Relaxed structures from a DFT study of Sn on C's site in SiC (P63mc); 4H polytype, hexagonal (h) C site

They can include metastable forms, forms that only their symmetry keeps from distorting, and reference structures, such as a clean host or a free molecule. Many lattices were held, and may come from another functional.

A supercell with the defect (35 C, 36 Si and 1 Sn atoms, charge +2), relaxed in r2SCAN:
72
Lattice="9.228 0 0 4.614 7.9917 0 0 0 10.0714" pbc="T T T"
Si 4.615 2.662 0.01
Si 3.076 5.325 0.01
Si 6.152 5.326 0.01
Si 9.228 5.328 0
Si 7.692 7.988 0
Si 10.764 7.988 0
C 1.593 2.693 1.779
C 7.636 2.693 1.779
C 4.615 7.926 1.779
C 4.614 2.663 1.889
C 3.078 5.325 1.889
C 6.151 5.324 1.889
C 9.229 5.324 1.893
C 7.689 7.99 1.893
C 10.768 7.99 1.893
Si 9.228 1.773 2.049
Si 3.077 1.779 2.484
Si 6.151 1.779 2.484
Si 4.614 4.437 2.504
Si 7.685 4.436 2.484
Si 10.772 4.436 2.484
Si 6.148 7.098 2.484
Si 9.228 7.101 2.516
Si 12.308 7.098 2.484
Sn 9.228 1.773 4.337
C 3.108 1.764 4.397
C 6.121 1.764 4.396
C 4.614 4.437 4.405
C 7.683 4.47 4.397
C 10.774 4.469 4.396
C 6.176 7.079 4.396
C 9.228 7.101 4.409
C 12.28 7.078 4.397
Si 4.615 2.671 5.044
Si 3.084 5.32 5.044
Si 6.144 5.321 5.044
Si 9.229 5.342 5.048
Si 7.705 7.981 5.048
Si 10.752 7.981 5.048
Si 1.875 2.855 5.228
Si 7.354 2.856 5.228
Si 4.614 7.601 5.228
C 4.614 2.661 6.921
C 3.077 5.325 6.921
C 6.152 5.325 6.921
C 9.229 5.329 6.92
C 7.694 7.987 6.92
C 10.763 7.987 6.92
C 1.578 2.684 7.018
C 7.651 2.684 7.018
C 4.614 7.944 7.018
Si 1.561 0.872 7.572
Si 4.614 0.883 7.564
Si 7.668 0.873 7.572
Si 3.118 3.573 7.608
Si 6.111 3.574 7.608
Si 9.229 3.576 7.572
Si 4.614 6.165 7.608
Si 7.692 6.214 7.564
Si 10.765 6.214 7.564
C 1.545 0.882 9.439
C 7.684 0.882 9.439
C 3.111 3.569 9.45
C 6.118 3.569 9.45
C 9.228 3.557 9.439
C 4.614 6.174 9.45
C 4.614 0.888 9.452
C 7.688 6.212 9.452
C 10.769 6.212 9.452
Si 1.574 2.682 9.997
Si 7.655 2.682 9.997
Si 4.614 7.949 9.997

A supercell with the defect (127 C, 128 Si and 1 Sn atoms, charge +2), relaxed in r2SCAN:
256
Lattice="12.304 0 0 6.152 10.6556 0 0 0 20.1428" pbc="T T T"
C 1.581 2.692 1.775
C 10.709 2.704 1.763
C 6.155 10.585 1.764
C 6.154 0 1.883
C 9.237 0.004 1.885
C 4.611 2.664 1.877
C 7.684 2.668 1.875
C 3.077 5.326 1.875
C 6.147 5.323 1.876
C 9.216 5.331 1.868
C 12.301 5.327 1.886
C 4.615 7.981 1.872
C 7.686 7.979 1.868
C 10.764 7.992 1.884
C 13.844 7.995 1.883
C 9.223 10.654 1.886
Si 12.289 1.767 2.051
Si 3.071 1.78 2.473
Si 6.152 1.775 2.495
Si 9.227 1.789 2.475
Si 4.614 4.44 2.5
Si 7.685 4.443 2.501
Si 13.845 4.44 2.476
Si 10.75 4.453 2.484
Si 6.152 7.096 2.502
Si 9.226 7.103 2.501
Si 12.306 7.111 2.51
Si 15.38 7.104 2.497
Si 7.69 9.745 2.486
Si 10.77 9.768 2.51
Si 13.848 9.772 2.51
Si 16.928 9.753 2.48
C 3.072 1.769 4.401
C 6.156 1.771 4.401
C 9.227 1.792 4.401
Sn 12.278 1.751 4.351
C 4.613 4.441 4.408
C 7.688 4.45 4.408
C 13.848 4.478 4.402
C 10.72 4.554 4.4
C 6.158 7.091 4.408
C 9.24 7.112 4.402
C 12.315 7.125 4.409
C 15.376 7.11 4.402
C 7.756 9.666 4.401
C 16.914 9.722 4.403
C 10.78 9.776 4.409
C 13.861 9.783 4.41
Si 9.245 0 5.048
Si 7.662 2.689 5.049
Si 6.153 5.328 5.044
Si 9.194 5.389 5.043
Si 12.291 5.37 5.049
Si 4.614 7.949 5.045
Si 7.72 7.932 5.042
Si 10.77 7.999 5.037
Si 13.846 8.008 5.04
Si 9.24 10.624 5.049
Si 12.316 10.651 5.041
Si 4.661 2.683 5.054
Si 3.113 5.372 5.051
Si 10.474 2.942 5.219
Si 6.22 10.266 5.21
Si 1.899 2.901 5.259
C 6.158 0.003 6.924
C 9.238 0.004 6.926
C 4.614 2.665 6.935
C 7.689 2.669 6.933
C 3.078 5.328 6.934
C 6.15 5.324 6.931
C 9.221 5.334 6.934
C 12.304 5.337 6.928
C 4.618 7.983 6.933
C 7.691 7.979 6.935
C 10.768 7.994 6.923
C 13.848 7.997 6.923
C 9.231 10.652 6.928
C 1.566 2.683 7.026
C 10.729 2.701 7.026
C 6.163 10.595 7.029
Si 1.555 0.863 7.6
Si 4.621 0.88 7.57
Si 7.692 0.887 7.567
Si 10.76 0.879 7.587
Si 3.12 3.578 7.641
Si 6.154 3.554 7.578
Si 9.188 3.58 7.634
Si 12.295 3.585 7.605
Si 4.618 6.215 7.578
Si 7.685 6.213 7.58
Si 10.759 6.225 7.571
Si 13.842 6.228 7.57
Si 6.155 8.829 7.635
Si 9.23 8.869 7.57
Si 12.306 8.881 7.562
Si 15.383 8.878 7.568
C 12.303 8.878 9.448
C 1.54 0.885 9.471
C 4.613 0.886 9.454
C 7.691 0.888 9.453
C 10.767 0.887 9.464
C 6.149 3.549 9.459
C 3.087 3.557 9.495
C 9.21 3.56 9.494
C 12.303 3.555 9.474
C 4.611 6.212 9.46
C 7.686 6.211 9.462
C 10.762 6.214 9.456
C 13.841 6.215 9.455
C 6.151 8.855 9.496
C 9.224 8.876 9.455
C 15.382 8.878 9.454
Si 1.538 2.663 10.099
Si 4.623 2.657 10.099
Si 7.681 2.66 10.099
Si 10.761 2.665 10.095
Si 6.15 5.326 10.09
Si 9.224 5.335 10.1
Si 12.303 5.335 10.091
Si 15.38 5.337 10.1
Si 7.694 7.983 10.101
Si 10.767 7.992 10.082
Si 13.841 7.994 10.081
Si 16.912 7.984 10.1
Si 6.151 10.648 10.094
Si 9.232 10.65 10.09
Si 12.306 10.653 10.081
Si 15.379 10.654 10.086
C 1.538 2.663 11.97
C 4.616 2.661 11.971
C 7.686 2.661 11.971
C 10.765 2.664 11.969
C 6.151 5.326 11.966
C 9.228 5.331 11.973
C 12.304 5.331 11.966
C 15.378 5.33 11.972
C 7.694 7.988 11.973
C 10.767 7.992 11.961
C 13.841 7.992 11.96
C 16.913 7.988 11.972
C 6.152 10.654 11.968
C 9.23 10.653 11.965
C 12.304 10.654 11.96
C 15.379 10.654 11.963
Si 3.077 1.774 12.598
Si 6.152 1.771 12.599
Si 9.227 1.775 12.596
Si 12.304 1.775 12.597
Si 4.614 4.44 12.598
Si 7.69 4.44 12.598
Si 10.767 4.442 12.597
Si 13.841 4.442 12.598
Si 6.152 7.103 12.598
Si 9.233 7.106 12.6
Si 12.305 7.107 12.595
Si 15.376 7.106 12.6
Si 7.692 9.766 12.597
Si 10.769 9.767 12.595
Si 13.842 9.767 12.594
Si 16.917 9.767 12.596
C 3.078 1.775 14.482
C 6.152 1.773 14.482
C 9.228 1.776 14.481
C 12.305 1.777 14.481
C 4.615 4.44 14.484
C 7.691 4.441 14.483
C 10.768 4.442 14.482
C 13.842 4.442 14.482
C 6.153 7.104 14.484
C 9.233 7.107 14.483
C 12.306 7.107 14.482
C 15.377 7.106 14.483
C 7.693 9.768 14.482
C 10.77 9.768 14.482
C 13.842 9.768 14.482
C 16.918 9.768 14.481
Si 1.539 2.664 15.097
Si 4.616 2.661 15.099
Si 7.687 2.662 15.098
Si 10.765 2.665 15.096
Si 6.152 5.327 15.103
Si 9.229 5.331 15.098
Si 12.304 5.332 15.1
Si 15.379 5.331 15.099
Si 7.694 7.991 15.098
Si 10.768 7.993 15.106
Si 13.841 7.993 15.105
Si 16.915 7.99 15.098
Si 6.152 10.654 15.096
Si 9.231 10.654 15.1
Si 12.304 10.654 15.105
Si 15.378 10.654 15.1
C 1.539 2.665 16.98
C 4.617 2.66 16.982
C 7.683 2.66 16.98
C 10.761 2.665 16.979
C 6.15 5.326 16.987
C 9.227 5.333 16.98
C 12.303 5.333 16.984
C 15.378 5.332 16.982
C 7.694 7.988 16.979
C 10.766 7.992 16.992
C 13.84 7.992 16.993
C 16.912 7.987 16.98
C 6.151 10.65 16.979
C 9.231 10.652 16.984
C 12.303 10.654 16.993
C 15.376 10.653 16.984
Si 1.54 0.883 17.592
Si 4.613 0.885 17.613
Si 7.688 0.886 17.613
Si 10.761 0.884 17.593
Si 6.149 3.55 17.609
Si 3.084 3.556 17.59
Si 9.213 3.558 17.587
Si 12.301 3.556 17.592
Si 4.611 6.213 17.609
Si 7.687 6.214 17.607
Si 10.763 6.216 17.612
Si 13.84 6.216 17.613
Si 6.15 8.863 17.588
Si 9.227 8.877 17.613
Si 12.302 8.878 17.619
Si 15.378 8.878 17.613
C 1.538 0.882 19.484
C 4.611 0.885 19.513
C 7.688 0.886 19.512
C 10.761 0.884 19.485
C 6.146 3.549 19.506
C 3.095 3.562 19.474
C 9.196 3.565 19.467
C 12.299 3.556 19.483
C 4.61 6.21 19.505
C 7.683 6.211 19.503
C 10.761 6.214 19.512
C 13.839 6.214 19.513
C 6.148 8.844 19.467
C 9.224 8.875 19.512
C 12.301 8.877 19.516
C 15.378 8.877 19.512
Si 1.564 2.68 20.042
Si 10.727 2.686 20.04
Si 6.151 10.608 20.042
Si 9.229 -0.001 20.122
Si 4.614 2.663 20.117
Si 7.683 2.666 20.116
Si 3.077 5.328 20.117
Si 6.148 5.325 20.122
Si 9.218 5.329 20.115
Si 12.301 5.328 20.121
Si 4.613 7.982 20.116
Si 7.686 7.981 20.115
Si 10.763 7.991 20.131
Si 13.841 7.992 20.13
Si 9.225 10.652 20.121
Si 12.303 10.653 20.13

A supercell with the defect (35 C, 36 Si and 1 Sn atoms, charge +2), relaxed in HSE06 with r2SCAN's correction to the forces for the k-mesh:
72
Lattice="9.2062 0 0 4.6031 7.9728 0 0 0 10.0483" pbc="T T T"
Si 4.607 2.653 0.006
Si 3.077 5.311 0.01
Si 6.145 5.315 0.009
Si 10.737 7.964 -0.001
C 1.598 2.698 1.763
C 7.622 2.685 1.767
C 4.606 7.915 1.776
C 3.068 0.004 1.883
C 4.614 2.658 1.884
C 3.08 5.315 1.88
C 6.147 5.313 1.888
C 9.211 5.313 1.887
C 10.743 7.968 1.888
Si 9.223 1.785 2.023
Si 3.075 1.784 2.471
Si 6.15 1.773 2.464
Si 4.611 4.432 2.494
Si 7.681 4.419 2.466
Si 10.759 4.438 2.488
Si 6.136 7.09 2.473
Si 9.204 7.089 2.508
Si 12.285 7.083 2.489
Sn 9.254 1.772 4.309
C 6.152 1.744 4.375
C 3.09 1.782 4.386
C 4.615 4.433 4.392
C 7.708 4.398 4.382
C 10.782 4.529 4.384
C 12.227 7.031 4.382
C 6.137 7.091 4.387
C 9.181 7.095 4.396
Si 3.061 0.011 5.034
Si 4.578 2.673 5.026
Si 6.116 5.326 5.027
Si 9.23 5.333 5.032
Si 12.273 5.326 5.017
Si 10.721 7.935 5.03
Si 1.804 2.911 5.195
Si 4.517 7.615 5.211
Si 7.234 2.87 5.259
C 3.068 0.003 6.901
C 4.615 2.653 6.898
C 3.081 5.315 6.899
C 6.15 5.311 6.897
C 9.211 5.319 6.901
C 10.735 7.963 6.9
C 1.587 2.694 7.008
C 7.661 2.657 6.983
C 4.602 7.919 7.008
Si 1.549 0.883 7.544
Si 4.601 0.878 7.543
Si 7.68 6.205 7.543
Si 10.747 6.192 7.545
Si 7.649 0.847 7.558
Si 3.112 3.566 7.583
Si 6.092 3.568 7.59
Si 9.227 3.57 7.552
Si 4.605 6.151 7.587
C 1.536 0.882 9.412
C 4.602 0.882 9.426
C 7.662 0.872 9.417
C 9.206 3.545 9.413
C 3.112 3.56 9.422
C 6.11 3.556 9.422
C 4.608 6.154 9.428
C 7.67 6.196 9.426
C 10.744 6.191 9.429
Si 3.069 0 10.042
Si 1.581 2.682 9.964
Si 7.645 2.67 9.964
Si 9.209 5.315 10.046
Si 4.607 7.929 9.971

A supercell with the defect (35 C, 36 Si and 1 Sn atoms, charge +2), relaxed in HSE06 with r2SCAN's correction to the forces for the k-mesh:
72
Lattice="9.2062 0 0 4.6031 7.9728 0 0 0 10.0483" pbc="T T T"
Si 4.6 2.655 0.008
Si 6.134 5.313 0.008
Si 12.271 5.313 0.008
C 1.59 2.689 1.769
C 7.616 2.689 1.769
C 4.603 7.908 1.769
C 3.067 0 1.886
C 6.139 0 1.886
C 4.603 2.658 1.883
C 3.07 5.314 1.883
C 6.136 5.314 1.883
C 9.206 5.313 1.886
Si 9.209 1.773 2.027
Si 3.071 1.779 2.474
Si 6.14 1.779 2.474
Si 4.606 4.431 2.494
Si 7.67 4.428 2.474
Si 10.747 4.428 2.474
Si 6.135 7.086 2.474
Si 9.209 7.089 2.506
Si 12.282 7.086 2.474
Sn 9.212 1.778 4.313
C 3.102 1.768 4.382
C 6.116 1.768 4.382
C 4.609 4.435 4.391
C 7.673 4.464 4.382
C 10.752 4.464 4.382
C 6.166 7.074 4.382
C 9.212 7.093 4.394
C 12.259 7.074 4.382
Si 4.606 2.669 5.025
Si 3.079 5.314 5.025
Si 6.133 5.314 5.025
Si 9.209 5.334 5.032
Si 7.688 7.968 5.032
Si 10.73 7.968 5.032
Si 1.878 2.858 5.218
Si 7.334 2.858 5.218
Si 4.606 7.582 5.218
C 4.604 2.657 6.899
C 3.069 5.315 6.899
C 6.138 5.315 6.899
C 9.207 5.319 6.9
C 7.676 7.971 6.9
C 10.738 7.971 6.9
C 1.574 2.68 7.002
C 7.634 2.68 7.002
C 4.604 7.928 7.002
Si 4.601 0.882 7.543
Si 7.671 6.2 7.543
Si 10.737 6.2 7.543
Si 1.555 0.87 7.551
Si 7.647 0.87 7.551
Si 3.11 3.566 7.588
Si 6.092 3.566 7.588
Si 9.204 3.567 7.551
Si 4.601 6.149 7.588
C 1.534 0.877 9.414
C 4.597 0.884 9.426
C 7.659 0.877 9.414
C 9.2 3.545 9.414
C 3.098 3.559 9.425
C 6.095 3.559 9.425
C 4.597 6.154 9.425
C 7.663 6.194 9.426
C 10.737 6.194 9.426
Si 1.568 2.677 9.966
Si 7.632 2.677 9.966
Si 9.203 5.315 10.044
Si 4.6 7.928 9.966
Si 7.671 7.969 10.044
Si 10.735 7.969 10.044

A supercell with the defect (35 C, 36 Si and 1 Sn atoms, charge +2), relaxed in PBEsol with r2SCAN's correction to the forces for the k-mesh:
72
Lattice="9.2371 0 0 4.6185 7.9995 0 0 0 10.0796" pbc="T T T"
Si 6.149 0.002 0.001
Si 4.619 2.677 0.01
Si 6.163 5.342 0.01
Si 12.313 5.341 0.005
C 1.61 2.703 1.771
C 7.651 2.695 1.788
C 4.62 7.941 1.78
C 3.081 0.004 1.893
C 6.156 0.004 1.895
C 4.627 2.676 1.885
C 3.087 5.343 1.889
C 6.163 5.342 1.896
C 9.241 5.33 1.887
Si 9.26 1.789 2.029
Si 3.097 1.789 2.496
Si 6.159 1.789 2.501
Si 7.702 4.441 2.483
Si 10.79 4.446 2.477
Si 4.625 4.45 2.501
Si 6.155 7.123 2.478
Si 9.238 7.108 2.515
Si 12.321 7.121 2.476
Sn 9.247 1.798 4.336
C 3.186 1.765 4.389
C 6.073 1.765 4.397
C 7.706 4.436 4.396
C 4.629 4.455 4.404
C 10.796 4.465 4.386
C 9.229 7.086 4.409
C 12.29 7.136 4.392
C 6.153 7.158 4.398
Si 3.106 0.014 5.047
Si 6.112 0.004 5.048
Si 4.622 2.66 5.031
Si 3.081 5.301 5.042
Si 6.16 5.305 5.042
Si 9.244 5.32 5.045
Si 1.895 2.78 5.194
Si 7.336 2.764 5.23
Si 4.58 7.504 5.278
C 3.086 0.002 6.922
C 6.147 0 6.923
C 4.623 2.677 6.92
C 6.162 5.346 6.917
C 9.24 5.331 6.92
C 12.319 5.348 6.92
C 9.233 0.002 7.008
C 1.597 2.694 7.021
C 7.65 2.693 7.037
Si 1.575 0.895 7.575
Si 4.615 0.897 7.569
Si 7.654 0.89 7.584
Si 3.123 3.579 7.604
Si 6.116 3.581 7.613
Si 9.243 3.568 7.564
Si 4.619 6.171 7.608
Si 7.707 6.226 7.565
Si 10.769 6.224 7.565
C 1.543 0.888 9.444
C 9.235 3.556 9.441
C 4.613 0.897 9.459
C 7.681 0.885 9.45
C 3.118 3.587 9.451
C 6.118 3.585 9.46
C 4.617 6.198 9.453
C 7.694 6.222 9.454
C 10.773 6.221 9.455
Si 1.583 2.696 9.995
Si 7.661 2.692 10.003
Si 4.616 7.974 9.998
Si 3.08 0.003 10.077
Si 9.237 5.334 10.073

A supercell with the defect (35 C, 36 Si and 1 Sn atoms, charge +2), relaxed in PBEsol with r2SCAN's correction to the forces for the k-mesh:
72
Lattice="9.2371 0 0 4.6185 7.9995 0 0 0 10.0796" pbc="T T T"
Si 4.615 2.663 0.008
Si 6.155 5.331 0.008
Si 12.312 5.331 0.008
C 1.597 2.699 1.778
C 7.64 2.699 1.778
C 4.618 7.933 1.778
C 3.078 0 1.891
C 6.159 0 1.891
C 4.618 2.667 1.889
C 3.08 5.332 1.889
C 6.157 5.332 1.889
C 9.237 5.331 1.891
Si 9.24 1.779 2.03
Si 3.081 1.784 2.484
Si 6.161 1.784 2.484
Si 4.621 4.446 2.501
Si 7.696 4.443 2.484
Si 10.783 4.443 2.484
Si 6.156 7.11 2.484
Si 9.24 7.112 2.514
Si 12.323 7.11 2.484
Sn 9.243 1.784 4.332
C 3.115 1.772 4.394
C 6.134 1.772 4.394
C 4.625 4.45 4.402
C 7.7 4.482 4.394
C 10.787 4.482 4.394
C 6.19 7.097 4.394
C 9.243 7.117 4.408
C 12.297 7.097 4.394
Si 4.622 2.679 5.041
Si 3.09 5.332 5.041
Si 6.153 5.332 5.041
Si 9.24 5.352 5.048
Si 7.714 7.995 5.048
Si 10.766 7.995 5.048
Si 1.887 2.869 5.232
Si 7.356 2.869 5.232
Si 4.622 7.605 5.232
C 4.619 2.665 6.92
C 6.16 5.333 6.92
C 9.238 5.337 6.922
C 12.315 5.333 6.92
C 7.702 7.997 6.922
C 10.774 7.997 6.922
C 1.578 2.688 7.025
C 7.661 2.688 7.025
C 4.619 7.956 7.025
Si 1.56 0.873 7.574
Si 4.617 0.884 7.567
Si 7.673 0.873 7.574
Si 3.121 3.578 7.609
Si 6.113 3.578 7.609
Si 9.235 3.579 7.574
Si 4.617 6.169 7.609
Si 7.698 6.22 7.567
Si 10.773 6.22 7.567
C 1.539 0.88 9.445
C 7.685 0.88 9.445
C 9.23 3.557 9.445
C 4.612 0.886 9.456
C 3.109 3.571 9.454
C 6.114 3.571 9.454
C 4.612 6.174 9.454
C 7.688 6.215 9.456
C 10.772 6.215 9.456
Si 1.572 2.685 9.998
Si 7.658 2.685 9.998
Si 4.615 7.955 9.998
Si 9.233 5.333 10.076
Si 7.696 7.996 10.076
Si 10.771 7.996 10.076
